Relaxed structures from a DFT study of interstitial H in amorphous In-Ga-Zn oxide (In:Ga:Zn = 1:1:4)

They can include metastable forms and reference structures, such as a clean host or a free molecule. Learned potentials proposed many of the starting structures, and made any amorphous part.

A periodic cell (Ga12HIn12O84Zn48, charge +1), relaxed in r2SCAN:
157
Lattice="12.551 0 0 0 12.551 0 0 0 12.551" pbc="T T T"
O 0.623 8.79 0.184
O 0.68 4.536 0.376
O 10.489 6.193 0.53
In 0.212 6.655 0.52
O 8.726 11.951 0.518
In 7.007 6.002 0.642
O 10.313 2.905 0.739
Zn 1.885 10.161 0.691
O 5.625 11.963 0.679
O 0.14 11.42 0.788
Zn 3.763 12.532 0.762
Zn 2.077 3.263 0.864
Zn 3.953 5.714 0.903
O 5.529 2.471 1.011
Zn 9.285 1.287 1.088
Zn 1.1 0.406 1.549
O 2.737 1.545 1.462
O 10.066 9.699 1.496
O 7.966 4.444 1.638
Zn 9.958 4.612 1.624
Zn 9.996 7.76 1.709
Zn 12.036 9.742 1.712
O 8.089 7.34 1.919
Zn 7.139 9.054 1.907
O 3.19 4.335 2.019
O 2.751 11.286 1.952
Ga 6.971 2.986 2.058
O 5.404 6.297 2.077
Ga 9.212 11.165 2.157
O 12.018 7.658 2.258
O 7.78 1.384 2.428
Zn 6.489 12.391 2.39
H 5.217 7.853 2.479
In 4.154 2.453 2.723
O 5.373 8.816 2.675
O 10.063 0.07 2.858
O 7.569 10.741 2.964
O 4.964 0.576 3.302
O 0.858 0.527 3.501
O 5.853 3.585 3.535
O 10.241 5.127 3.531
Zn 2.412 4.906 3.635
Zn 8.492 6.279 3.586
Ga 5.511 5.496 3.74
O 12.519 10.472 3.683
In 1.989 11.103 3.833
Zn 11.676 12.355 3.848
In 11.649 6.757 4.058
O 9.748 7.653 4.203
Zn 4.487 9.388 4.202
Zn 8.921 0.901 4.278
O 2.962 3.005 4.418
O 0.981 5.821 4.527
O 3.92 5.752 4.633
O 2.668 9.206 4.558
O 7.009 5.919 4.696
Zn 1.841 1.534 4.812
Ga 4.74 0.081 5.032
Zn 9.806 3.863 4.98
Zn 7.198 10.627 4.968
O 8.431 2.555 5.059
Zn 6.542 2.762 5.257
O 5.255 10.838 5.27
O 2.916 12.364 5.282
O 11.683 3.236 5.367
Zn 2.052 7.584 5.362
Ga 12.131 9.869 5.406
O 10.316 10.145 5.419
O 10.875 0.446 5.54
O 12.517 8.076 5.558
Ga 9.287 8.648 5.637
O 8.181 12.143 5.611
Zn 3.833 4.155 5.8
O 7.501 8.972 5.971
O 5.669 1.237 6.061
In 0.398 4.608 6.151
Ga 11.818 1.703 6.411
Zn 7.187 5.299 6.515
Zn 9.845 11.666 6.537
O 5.636 4.013 6.624
O 1.082 1.361 6.65
O 9.078 4.59 6.749
O 0.43 10.87 6.718
O 2.214 4.076 6.929
Zn 7.219 0.536 7.022
Zn 1.918 12.082 7.009
O 9.727 7.93 7.236
Zn 4.714 10.617 7.225
O 2.13 7.24 7.292
O 11.952 5.788 7.54
Zn 9.944 6.084 7.527
Zn 0.197 7.665 7.505
O 5.027 8.74 7.473
Ga 6.789 8.21 7.552
Zn 9.308 3.025 7.925
O 11.161 2.304 8.024
O 6.114 11.807 8.043
Zn 2.071 2.452 8.058
O 7.146 6.473 8.052
Ga 4.911 3.802 8.338
Zn 2.289 5.568 8.264
O 3.336 11.657 8.267
O 8.336 1.332 8.401
O 10.21 11.074 8.354
O 3.938 2.256 8.48
Zn 3.695 7.878 8.544
Zn 12.227 10.82 8.517
O 4.133 5.458 8.742
O 11.967 8.832 8.782
Zn 4.73 0.535 8.949
In 9.812 9.002 8.995
O 7.527 9.123 9.084
Ga 6.712 10.79 9.44
O 1.127 1.619 9.534
O 9.975 6.363 9.533
Zn 9.43 12.546 9.452
O 1.239 4.687 9.569
Zn 8.075 5.576 9.6
Ga 11.869 1.923 9.683
O 8.779 3.784 9.694
In 11.817 5.308 9.705
O 6.045 3.916 9.8
O 2.425 8.727 9.823
Zn 7.374 2.354 9.852
In 2.994 10.805 10.244
O 0.657 10.954 10.243
Zn 5.274 5.786 10.3
O 5.017 7.665 10.392
O 5.198 10.75 10.425
O 10.972 0.542 10.494
O 5.76 1.269 10.517
O 8.043 11.549 10.472
In 0.41 8.804 10.632
O 11.404 3.445 10.667
Zn 6.814 8.226 10.858
O 12.342 6.831 11.023
Ga 2.049 1.534 11.132
O 9.954 8.985 11.058
Zn 1.98 4.937 11.275
O 7.81 6.577 11.325
O 3.053 0.05 11.409
Zn 9.544 3.128 11.373
Zn 9.875 7.041 11.431
Zn 3.381 7.95 11.441
O 2.975 3.133 11.534
In 5.106 3.021 11.601
Zn 12.257 12.117 11.6
In 7.008 0.212 11.897
O 8.077 1.986 11.863
Zn 8.873 10.251 11.997
O 5.326 5.095 12.148
O 3.431 9.749 12.178
O 0.582 1.441 12.317
O 2.549 6.465 12.35
Zn 5.29 10.212 12.339
Zn 12.061 3.051 12.537
O 7.054 9.361 12.473

A periodic cell (Ga12HIn12O84Zn48, charge +1), relaxed in HSE06:
157
Lattice="12.551 0 0 0 12.551 0 0 0 12.551" pbc="T T T"
O 0.609 8.793 0.18
O 0.678 4.551 0.381
O 10.488 6.2 0.513
In 0.2 6.663 0.511
O 8.717 11.944 0.516
In 7.003 5.995 0.646
O 10.316 2.913 0.734
Zn 1.878 10.173 0.674
O 5.626 11.975 0.662
O 0.144 11.424 0.786
Zn 3.759 12.537 0.757
Zn 2.082 3.272 0.861
Zn 3.954 5.714 0.914
O 5.525 2.483 1.006
Zn 9.278 1.293 1.079
Zn 1.105 0.412 1.546
O 2.743 1.552 1.459
O 10.058 9.7 1.51
O 7.96 4.433 1.606
Zn 9.952 4.618 1.623
Zn 9.995 7.758 1.692
Zn 12.023 9.749 1.699
O 8.093 7.333 1.919
Zn 7.13 9.046 1.909
O 2.744 11.29 1.948
O 3.185 4.335 2.025
Ga 6.967 2.986 2.051
O 5.415 6.292 2.081
Ga 9.202 11.169 2.151
O 12.014 7.644 2.25
O 7.775 1.386 2.412
Zn 6.485 12.396 2.376
H 5.224 7.835 2.491
In 4.153 2.458 2.716
O 5.377 8.792 2.696
O 10.056 0.064 2.859
O 7.566 10.742 2.959
O 4.961 0.586 3.291
O 0.856 0.527 3.495
O 5.853 3.58 3.523
O 10.243 5.134 3.527
Zn 8.493 6.296 3.598
Zn 2.418 4.901 3.65
Ga 5.518 5.486 3.738
O 12.524 10.477 3.692
In 1.984 11.106 3.817
Zn 11.674 12.36 3.845
In 11.65 6.756 4.045
Zn 4.485 9.383 4.212
Zn 8.92 0.899 4.279
O 9.761 7.631 4.253
O 2.97 2.994 4.412
O 0.964 5.817 4.524
O 2.661 9.219 4.547
O 3.933 5.733 4.632
O 7.011 5.903 4.695
Zn 1.845 1.526 4.806
Ga 4.741 0.078 5.013
O 8.438 2.562 5.036
Zn 9.814 3.87 4.987
Zn 7.208 10.622 4.968
Zn 6.548 2.757 5.243
O 5.261 10.841 5.263
O 2.92 12.35 5.263
O 11.696 3.247 5.387
Zn 2.029 7.616 5.376
Ga 12.142 9.867 5.408
O 10.331 10.129 5.447
O 10.899 0.447 5.545
O 12.513 8.073 5.557
O 8.193 12.137 5.615
Ga 9.303 8.639 5.67
Zn 3.84 4.141 5.8
O 5.68 1.226 6.034
O 7.518 8.971 5.98
In 0.397 4.626 6.151
Ga 11.831 1.708 6.413
Zn 7.188 5.298 6.521
Zn 9.863 11.669 6.529
O 1.09 1.354 6.646
O 5.643 4 6.631
O 0.439 10.852 6.728
O 9.085 4.591 6.759
O 2.203 4.075 6.918
Zn 7.216 0.526 7.016
Zn 1.926 12.068 6.989
Zn 4.724 10.624 7.224
O 2.126 7.247 7.3
O 9.715 7.933 7.28
O 11.961 5.785 7.547
Zn 0.188 7.665 7.512
O 5.038 8.746 7.47
Zn 9.953 6.083 7.551
Ga 6.797 8.213 7.556
Zn 9.314 3.022 7.939
O 11.163 2.285 8.025
Zn 2.081 2.445 8.049
O 6.11 11.813 8.049
O 7.154 6.479 8.053
Ga 4.919 3.796 8.343
Zn 2.301 5.561 8.252
O 3.332 11.65 8.268
O 8.329 1.329 8.401
O 10.21 11.082 8.361
O 3.947 2.253 8.466
Zn 3.702 7.891 8.542
Zn 12.227 10.808 8.522
O 4.138 5.444 8.739
O 11.959 8.827 8.803
Zn 4.723 0.532 8.966
In 9.809 9.038 9.002
O 7.518 9.137 9.083
Ga 6.705 10.797 9.44
Zn 9.429 0.003 9.46
O 1.13 1.639 9.54
O 1.248 4.712 9.576
Zn 8.074 5.561 9.605
O 9.987 6.307 9.556
Ga 11.874 1.927 9.682
O 8.765 3.767 9.7
In 11.837 5.312 9.716
O 6.035 3.908 9.812
O 2.428 8.741 9.821
Zn 7.369 2.346 9.857
In 2.988 10.81 10.239
O 0.662 10.943 10.248
Zn 5.253 5.781 10.309
O 5.007 7.661 10.385
O 5.186 10.755 10.412
O 10.983 0.546 10.49
O 5.753 1.278 10.536
O 8.028 11.557 10.474
In 0.431 8.799 10.63
O 11.409 3.45 10.655
Zn 6.806 8.217 10.848
O 12.373 6.835 11.018
O 9.902 8.974 11.049
Ga 2.048 1.546 11.134
Zn 1.976 4.951 11.286
O 7.783 6.564 11.328
O 3.038 0.052 11.399
Zn 9.547 3.131 11.373
Zn 9.846 7.032 11.417
Zn 3.38 7.962 11.441
O 2.979 3.137 11.535
In 5.1 3.028 11.607
Zn 12.273 12.123 11.594
In 7.007 0.219 11.896
O 8.095 1.962 11.857
Zn 8.833 10.248 11.994
O 5.324 5.094 12.155
O 3.423 9.764 12.165
O 0.59 1.459 12.32
Zn 5.283 10.229 12.323
O 2.559 6.477 12.359
Zn 12.059 3.067 12.527
O 7.03 9.349 12.472

A periodic cell (Ga12In12O84Zn48), relaxed in r2SCAN:
156
Lattice="12.551 0 0 0 12.551 0 0 0 12.551" pbc="T T T"
O 6.968 9.256 0.07
O 0.587 8.785 0.163
O 0.678 4.528 0.346
O 10.501 6.159 0.473
In 0.19 6.646 0.48
O 8.686 11.903 0.537
In 6.987 5.948 0.636
O 10.333 2.857 0.726
Zn 1.845 10.175 0.672
O 5.602 11.94 0.682
Zn 3.767 0.028 0.784
Zn 2.096 3.279 0.842
Zn 3.951 5.755 0.847
O 0.119 11.421 0.794
O 5.554 2.387 0.933
Zn 9.29 1.24 1.064
O 2.737 1.578 1.488
O 7.981 4.345 1.493
O 10.042 9.671 1.502
Zn 1.102 0.414 1.552
Zn 9.942 4.579 1.59
Zn 9.97 7.728 1.662
Zn 12.008 9.744 1.719
O 5.381 6.442 1.905
O 8.107 7.261 1.934
O 2.718 11.312 1.924
O 3.21 4.372 1.963
Ga 6.96 2.943 2.051
Zn 6.928 8.855 2.09
O 11.973 7.643 2.229
Ga 9.142 11.108 2.179
O 7.799 1.331 2.405
Zn 6.461 12.373 2.406
In 4.197 2.501 2.714
O 10.043 12.545 2.873
O 7.491 10.684 2.954
O 4.91 0.536 3.29
O 0.854 0.572 3.508
O 5.906 3.42 3.501
Zn 2.432 4.99 3.542
O 10.207 5.102 3.498
Zn 8.478 6.232 3.616
O 5.782 8.454 3.632
Ga 5.435 6.607 3.743
O 0.003 10.49 3.672
In 2.021 11.166 3.833
Zn 11.677 12.349 3.842
In 11.636 6.76 4.048
Zn 8.887 0.872 4.255
O 9.73 7.591 4.288
O 2.966 3.13 4.379
O 0.951 5.795 4.456
Zn 4.457 9.356 4.526
O 6.914 5.956 4.642
O 3.798 6.13 4.588
O 2.619 9.278 4.622
Zn 1.866 1.625 4.788
Zn 7.153 10.553 4.943
Zn 9.797 3.84 4.959
Ga 4.749 0.143 5.054
O 8.463 2.497 5.143
Zn 6.542 2.796 5.202
O 11.678 3.245 5.347
Zn 2.169 7.506 5.317
O 2.913 12.45 5.287
Ga 12.201 9.869 5.399
O 10.379 10.123 5.431
O 5.255 10.927 5.376
O 10.899 0.427 5.548
O 0.005 8.069 5.529
Zn 3.9 4.372 5.642
O 8.177 12.087 5.579
Ga 9.33 8.649 5.691
O 5.689 1.282 6.092
In 0.43 4.601 6.104
O 7.578 9.036 6.094
Ga 11.819 1.714 6.392
Zn 7.156 5.348 6.447
Zn 9.845 11.646 6.517
O 1.095 1.445 6.635
O 5.599 4.088 6.565
O 9.044 4.607 6.715
O 0.456 10.898 6.728
O 2.282 4.152 6.852
Zn 7.242 0.51 6.983
Zn 1.919 12.155 7.007
O 2.131 7.265 7.285
O 9.792 7.921 7.28
Zn 4.719 10.657 7.289
O 5.025 8.752 7.433
O 11.964 5.774 7.503
Zn 9.944 6.065 7.52
Zn 0.187 7.671 7.468
Ga 6.792 8.225 7.589
Zn 9.278 3.005 7.865
O 11.152 2.316 8.002
O 7.149 6.475 8.031
Zn 2.055 2.562 8.064
O 6.126 11.837 8.086
Zn 2.279 5.591 8.238
Ga 4.897 3.846 8.276
O 3.334 11.708 8.282
O 8.347 1.302 8.384
O 10.201 11.065 8.357
O 3.918 2.311 8.485
Zn 3.715 7.862 8.528
Zn 12.229 10.819 8.514
O 4.131 5.506 8.72
O 11.973 8.83 8.787
Zn 4.733 0.597 8.901
In 9.81 9.012 9.022
O 7.509 9.114 9.133
O 1.126 1.597 9.499
O 1.254 4.594 9.492
O 9.982 6.304 9.537
Ga 6.711 10.795 9.465
Zn 9.408 12.527 9.472
Zn 8.05 5.531 9.564
Ga 11.865 1.904 9.651
O 8.785 3.754 9.663
O 6.053 3.915 9.732
In 11.832 5.273 9.662
Zn 7.378 2.333 9.826
O 2.461 8.753 9.798
In 3.003 10.824 10.249
O 0.667 10.947 10.246
Zn 5.283 5.778 10.281
O 5.022 7.66 10.372
O 5.195 10.7 10.443
O 10.983 0.519 10.468
O 5.764 1.263 10.494
O 8.035 11.522 10.515
In 0.461 8.779 10.603
O 11.421 3.424 10.652
Zn 6.797 8.217 10.912
O 12.47 6.775 10.95
Ga 2.039 1.524 11.104
O 9.861 8.928 11.084
Zn 1.951 4.934 11.22
O 7.769 6.533 11.301
O 3.06 0.058 11.418
Zn 9.562 3.109 11.35
Zn 9.791 6.979 11.409
Zn 3.394 7.95 11.42
O 2.953 3.125 11.504
In 5.086 3.009 11.556
Zn 12.258 12.11 11.597
O 8.142 1.91 11.796
In 6.982 0.216 11.92
O 5.306 5.054 12.101
Zn 8.803 10.182 12.074
O 3.408 9.733 12.194
O 0.588 1.413 12.303
O 2.531 6.46 12.286
Zn 5.272 10.194 12.357
Zn 12.074 3.028 12.525

A periodic cell (Ga12In12O84Zn48), relaxed in HSE06:
156
Lattice="12.551 0 0 0 12.551 0 0 0 12.551" pbc="T T T"
O 6.948 9.25 0.063
O 0.581 8.785 0.162
O 0.674 4.541 0.354
O 10.494 6.168 0.469
In 0.176 6.651 0.477
O 8.679 11.897 0.535
In 6.986 5.942 0.64
O 10.334 2.868 0.722
Zn 1.845 10.182 0.659
O 5.606 11.951 0.664
Zn 3.765 0.03 0.777
Zn 2.098 3.281 0.84
O 0.128 11.423 0.788
O 5.549 2.397 0.928
Zn 3.953 5.743 0.856
Zn 9.282 1.248 1.052
Zn 1.108 0.419 1.548
O 2.744 1.581 1.488
O 7.972 4.335 1.467
O 10.036 9.672 1.513
Zn 9.932 4.585 1.596
Zn 9.968 7.728 1.655
Zn 11.996 9.749 1.7
O 5.392 6.426 1.905
O 8.107 7.255 1.939
O 2.719 11.311 1.924
Ga 6.955 2.942 2.043
O 3.2 4.367 1.969
Zn 6.926 8.848 2.091
O 11.973 7.63 2.225
Ga 9.135 11.114 2.174
O 7.795 1.333 2.389
Zn 6.458 12.377 2.39
In 4.196 2.506 2.708
O 10.037 12.539 2.877
O 7.491 10.688 2.953
O 4.912 0.544 3.281
O 0.852 0.569 3.5
O 5.902 3.413 3.488
O 10.205 5.109 3.5
Zn 2.43 4.982 3.555
Zn 8.477 6.25 3.632
O 5.756 8.445 3.612
Ga 5.432 6.602 3.74
O 0.005 10.492 3.681
In 2.013 11.164 3.816
Zn 11.676 12.351 3.842
In 11.638 6.76 4.037
Zn 8.883 0.871 4.252
O 9.746 7.573 4.331
O 2.974 3.121 4.376
O 0.927 5.782 4.454
Zn 4.46 9.372 4.517
O 6.906 5.963 4.647
O 3.796 6.123 4.585
O 2.62 9.286 4.603
Zn 1.87 1.615 4.779
Zn 7.165 10.558 4.949
Ga 4.749 0.141 5.037
Zn 9.807 3.845 4.97
O 8.466 2.506 5.114
Zn 6.546 2.79 5.187
Zn 2.168 7.524 5.324
O 2.916 12.433 5.265
O 11.691 3.251 5.368
Ga 12.212 9.861 5.399
O 5.261 10.931 5.372
O 0.009 8.063 5.526
O 10.393 10.106 5.457
O 10.924 0.425 5.556
Zn 3.902 4.366 5.645
O 8.19 12.088 5.588
Ga 9.341 8.641 5.717
O 5.697 1.272 6.067
In 0.424 4.617 6.109
O 7.585 9.03 6.09
Ga 11.832 1.716 6.397
Zn 7.154 5.348 6.453
Zn 9.864 11.647 6.511
O 1.103 1.428 6.628
O 5.6 4.079 6.571
O 9.049 4.609 6.725
O 0.466 10.875 6.736
O 2.264 4.146 6.847
Zn 7.238 0.509 6.982
Zn 1.928 12.132 6.985
O 2.137 7.265 7.289
O 9.766 7.925 7.318
Zn 4.73 10.663 7.29
O 5.037 8.761 7.442
O 11.972 5.774 7.513
Zn 9.955 6.066 7.538
Zn 0.192 7.672 7.471
Ga 6.8 8.229 7.591
Zn 9.288 3.007 7.886
O 11.157 2.302 8.004
Zn 2.073 2.537 8.042
O 7.151 6.481 8.033
O 6.125 11.843 8.093
Zn 2.291 5.58 8.229
Ga 4.905 3.837 8.28
O 3.33 11.698 8.284
O 8.343 1.302 8.385
O 10.204 11.069 8.364
O 3.93 2.301 8.471
Zn 3.721 7.875 8.531
Zn 12.231 10.802 8.516
O 4.134 5.487 8.718
O 11.969 8.821 8.803
Zn 4.727 0.587 8.925
In 9.81 9.042 9.027
O 7.504 9.127 9.13
O 1.13 1.623 9.505
O 1.255 4.638 9.511
Ga 6.706 10.799 9.465
Zn 9.411 12.534 9.48
Zn 8.051 5.526 9.57
O 9.99 6.26 9.551
Ga 11.872 1.914 9.653
O 8.771 3.744 9.673
O 6.043 3.904 9.741
In 11.846 5.285 9.676
Zn 7.375 2.326 9.831
O 2.456 8.761 9.802
In 2.997 10.824 10.245
O 0.671 10.935 10.248
Zn 5.262 5.771 10.288
O 5.011 7.654 10.371
O 5.184 10.705 10.427
O 10.997 0.526 10.463
O 5.76 1.269 10.514
O 8.022 11.528 10.515
O 11.421 3.432 10.641
In 0.471 8.777 10.606
Zn 6.791 8.205 10.902
O 12.455 6.792 10.961
Ga 2.041 1.535 11.105
O 9.826 8.925 11.072
Zn 1.953 4.944 11.239
O 7.755 6.525 11.308
O 3.044 0.057 11.407
Zn 9.56 3.119 11.353
Zn 9.784 6.977 11.397
Zn 3.39 7.959 11.423
O 2.96 3.127 11.507
In 5.085 3.014 11.562
Zn 12.275 12.115 11.588
O 8.16 1.887 11.791
In 6.986 0.22 11.916
O 5.307 5.05 12.103
Zn 8.772 10.177 12.073
O 3.405 9.746 12.182
O 0.597 1.434 12.306
O 2.538 6.47 12.298
Zn 5.269 10.21 12.339
Zn 12.069 3.045 12.514

A periodic cell (Ga12HIn12O84Zn48, charge +1), relaxed in r2SCAN:
157
Lattice="12.551 0 0 0 12.551 0 0 0 12.551" pbc="T T T"
O 6.962 9.278 0.064
O 0.586 8.79 0.172
O 0.695 4.542 0.354
O 10.491 6.145 0.457
In 0.177 6.653 0.475
O 8.746 11.898 0.533
In 6.976 5.972 0.621
Zn 1.841 10.2 0.669
O 5.627 11.985 0.68
Zn 3.78 0.069 0.753
O 10.379 2.818 0.792
Zn 2.118 3.3 0.849
Zn 3.943 5.78 0.812
O 0.118 11.432 0.801
O 5.478 2.425 0.907
Zn 9.48 1.146 1.247
Zn 1.12 0.434 1.548
O 2.755 1.604 1.496
O 7.974 4.399 1.527
O 10.043 9.65 1.5
Ga 7.177 2.757 1.551
Zn 9.953 4.572 1.585
Zn 9.963 7.709 1.63
Zn 12.009 9.742 1.72
O 5.361 6.487 1.881
O 8.095 7.274 1.932
O 2.736 11.349 1.908
O 3.252 4.398 1.969
Zn 6.919 8.865 2.076
O 11.947 7.63 2.232
Ga 9.142 11.074 2.188
Zn 6.461 12.359 2.431
O 7.824 1.282 2.46
In 4.257 2.546 2.687
O 7.487 10.67 2.947
O 10.066 12.512 2.882
O 4.97 0.628 3.327
O 0.868 0.589 3.504
O 6.116 3.363 3.458
Zn 2.411 4.992 3.528
O 10.188 5.076 3.496
H 6.314 4.315 3.596
Zn 8.456 6.208 3.587
Ga 5.372 6.693 3.716
O 5.788 8.498 3.663
O 0.008 10.492 3.664
In 2.024 11.175 3.812
Zn 11.707 12.353 3.858
In 11.607 6.738 4.045
Zn 8.886 0.859 4.278
O 3.034 3.135 4.362
O 0.932 5.778 4.449
O 9.688 7.516 4.355
O 6.818 5.79 4.504
O 3.772 6.161 4.576
O 2.602 9.284 4.614
Zn 4.439 9.373 4.577
Zn 1.895 1.645 4.774
Zn 7.145 10.503 4.935
Zn 9.788 3.833 4.969
Ga 4.742 0.155 5.063
O 8.501 2.452 5.252
Zn 6.59 2.716 5.279
Zn 2.119 7.521 5.313
O 2.914 12.455 5.272
O 11.665 3.247 5.365
Ga 12.206 9.858 5.385
O 10.378 10.097 5.412
O 5.261 10.943 5.382
O 10.903 0.426 5.544
O 12.542 8.054 5.52
Zn 3.861 4.418 5.649
O 8.18 12.04 5.558
Ga 9.329 8.633 5.72
O 5.67 1.267 6.146
In 0.408 4.61 6.116
O 7.566 8.998 6.099
Ga 11.822 1.711 6.399
Zn 7.125 5.37 6.407
O 5.58 4.085 6.529
Zn 9.862 11.629 6.493
O 1.103 1.456 6.622
O 9.004 4.615 6.722
O 0.454 10.897 6.712
O 2.27 4.154 6.853
Zn 7.245 0.435 6.961
Zn 1.913 12.161 6.988
O 2.093 7.271 7.283
O 9.802 7.932 7.318
Zn 4.712 10.665 7.301
O 5.007 8.757 7.417
O 11.936 5.772 7.515
Zn 9.91 6.069 7.534
Zn 0.14 7.67 7.473
Ga 6.771 8.226 7.613
Zn 9.276 2.989 7.832
O 11.137 2.303 8.012
O 7.14 6.465 8.009
Zn 2.034 2.564 8.078
O 6.114 11.843 8.103
Ga 4.851 3.878 8.239
Zn 2.235 5.603 8.242
O 8.344 1.279 8.333
O 10.218 11.085 8.344
O 3.323 11.725 8.276
O 3.904 2.332 8.536
Zn 3.668 7.892 8.499
Zn 12.256 10.817 8.504
O 4.098 5.533 8.699
O 11.963 8.845 8.799
Zn 4.723 0.603 8.903
In 9.801 9.059 9.028
O 7.5 9.139 9.138
Zn 9.42 12.533 9.431
O 1.081 1.603 9.503
O 1.23 4.578 9.49
O 9.932 6.2 9.547
Ga 6.707 10.819 9.491
Zn 7.273 2.347 9.616
Zn 8.014 5.451 9.58
Ga 11.823 1.922 9.682
O 8.735 3.626 9.731
O 6.039 3.956 9.671
In 11.809 5.251 9.678
O 2.445 8.782 9.792
In 2.99 10.85 10.248
Zn 5.249 5.814 10.261
O 0.647 10.973 10.257
O 5.017 7.692 10.359
O 5.183 10.737 10.448
O 10.905 0.572 10.535
O 5.859 1.298 10.487
O 8.044 11.569 10.517
In 0.451 8.789 10.612
O 11.355 3.424 10.694
O 12.444 6.781 10.943
Zn 6.794 8.227 10.912
Ga 2.02 1.542 11.093
O 9.846 8.911 11.081
Zn 1.938 4.952 11.21
O 7.749 6.529 11.282
O 3.104 0.114 11.376
Zn 9.479 3.019 11.441
Zn 9.776 6.955 11.383
Zn 3.392 7.985 11.408
In 5.054 3.026 11.495
O 2.936 3.145 11.492
Zn 12.232 12.13 11.608
In 7.058 0.251 11.95
O 5.305 5.058 12.073
Zn 8.821 10.172 12.089
O 3.403 9.767 12.188
O 0.587 1.416 12.304
O 7.986 2.086 12.325
O 2.529 6.482 12.256
Zn 5.27 10.237 12.355
Zn 12.086 3.048 12.53

A periodic cell (Ga12HIn12O84Zn48, charge +1), relaxed in HSE06:
157
Lattice="12.551 0 0 0 12.551 0 0 0 12.551" pbc="T T T"
O 6.944 9.273 0.057
O 0.579 8.79 0.17
O 0.69 4.554 0.363
O 10.484 6.155 0.457
In 0.163 6.658 0.473
O 8.737 11.893 0.532
In 6.976 5.967 0.626
Zn 3.776 0.067 0.745
Zn 1.841 10.204 0.657
O 5.629 11.994 0.663
O 10.377 2.828 0.788
Zn 2.119 3.3 0.844
Zn 3.947 5.765 0.819
O 0.125 11.434 0.793
O 5.477 2.438 0.905
Zn 9.471 1.152 1.248
Zn 1.125 0.436 1.542
O 2.762 1.605 1.49
Ga 7.175 2.755 1.544
O 7.969 4.392 1.505
O 10.036 9.653 1.513
Zn 9.947 4.579 1.594
Zn 9.961 7.712 1.63
Zn 11.997 9.75 1.702
O 5.371 6.467 1.883
O 8.095 7.27 1.938
O 2.735 11.345 1.907
O 3.241 4.391 1.972
Zn 6.919 8.86 2.078
O 11.95 7.619 2.229
Ga 9.134 11.081 2.182
Zn 6.455 12.363 2.417
O 7.817 1.283 2.455
In 4.254 2.549 2.677
O 7.487 10.674 2.948
O 10.059 12.513 2.879
O 4.965 0.634 3.314
O 6.106 3.369 3.445
O 0.866 0.587 3.493
Zn 2.411 4.985 3.54
O 10.189 5.082 3.501
H 6.306 4.316 3.58
Zn 8.455 6.221 3.602
O 5.765 8.485 3.643
Ga 5.371 6.683 3.714
O 0.008 10.496 3.671
In 2.015 11.174 3.795
Zn 11.705 12.357 3.854
In 11.611 6.738 4.036
Zn 8.882 0.857 4.28
O 3.041 3.128 4.357
O 0.91 5.764 4.448
O 9.705 7.498 4.393
O 6.814 5.79 4.509
O 3.77 6.153 4.572
O 2.604 9.293 4.592
Zn 4.442 9.392 4.557
Zn 1.898 1.635 4.763
Zn 7.156 10.513 4.944
Ga 4.742 0.153 5.044
Zn 9.8 3.838 4.983
O 8.503 2.462 5.226
O 2.916 12.438 5.249
Zn 6.594 2.717 5.257
Zn 2.122 7.539 5.317
O 11.678 3.252 5.386
Ga 12.214 9.851 5.383
O 10.39 10.08 5.435
O 5.266 10.948 5.375
O 10.926 0.424 5.549
O 12.546 8.049 5.516
O 8.193 12.042 5.572
Zn 3.863 4.409 5.652
Ga 9.338 8.624 5.74
O 5.681 1.261 6.11
In 0.403 4.626 6.122
O 7.572 8.991 6.092
Ga 11.833 1.712 6.403
Zn 7.124 5.364 6.419
O 5.579 4.077 6.537
Zn 9.881 11.628 6.488
O 1.11 1.438 6.612
O 9.01 4.613 6.739
O 0.462 10.874 6.718
O 2.252 4.147 6.848
Zn 7.239 0.442 6.96
Zn 1.922 12.135 6.966
O 2.103 7.271 7.285
Zn 4.725 10.673 7.3
O 9.773 7.935 7.351
O 5.02 8.767 7.429
O 11.946 5.774 7.525
Zn 0.151 7.671 7.474
Zn 9.922 6.07 7.551
Ga 6.781 8.231 7.614
Zn 9.288 2.993 7.862
O 11.142 2.286 8.013
O 7.139 6.472 8.014
Zn 2.053 2.532 8.05
O 6.113 11.852 8.108
Ga 4.856 3.867 8.245
Zn 2.248 5.592 8.234
O 8.338 1.283 8.338
O 3.317 11.711 8.277
O 10.219 11.085 8.351
O 3.916 2.317 8.519
Zn 3.676 7.902 8.502
Zn 12.256 10.799 8.506
O 4.1 5.512 8.699
O 11.96 8.834 8.813
Zn 4.711 0.586 8.938
In 9.802 9.08 9.033
O 7.496 9.155 9.135
Zn 9.424 12.537 9.436
O 1.086 1.63 9.507
O 1.228 4.626 9.511
Ga 6.703 10.826 9.49
Zn 7.265 2.341 9.62
Zn 8.018 5.446 9.589
O 9.94 6.164 9.56
Ga 11.83 1.932 9.683
O 8.724 3.617 9.748
O 6.03 3.944 9.679
In 11.821 5.265 9.692
O 2.44 8.786 9.796
In 2.982 10.847 10.243
Zn 5.235 5.809 10.265
O 0.652 10.959 10.258
O 5.008 7.687 10.359
O 5.172 10.746 10.43
O 10.919 0.577 10.527
O 5.853 1.306 10.51
O 8.03 11.584 10.518
In 0.46 8.786 10.614
O 11.36 3.433 10.683
Zn 6.79 8.216 10.902
O 12.425 6.798 10.957
Ga 2.024 1.554 11.091
O 9.811 8.911 11.069
Zn 1.94 4.961 11.23
O 7.737 6.522 11.291
O 3.089 0.112 11.361
Zn 9.77 6.956 11.375
Zn 3.389 7.992 11.411
In 5.056 3.034 11.504
Zn 9.479 3.027 11.451
O 2.947 3.147 11.492
Zn 12.248 12.134 11.597
In 7.06 0.258 11.952
O 5.308 5.055 12.073
Zn 8.789 10.17 12.086
O 3.399 9.78 12.174
O 0.598 1.437 12.304
O 7.992 2.071 12.333
O 2.536 6.491 12.269
Zn 5.268 10.252 12.335
Zn 12.081 3.062 12.519
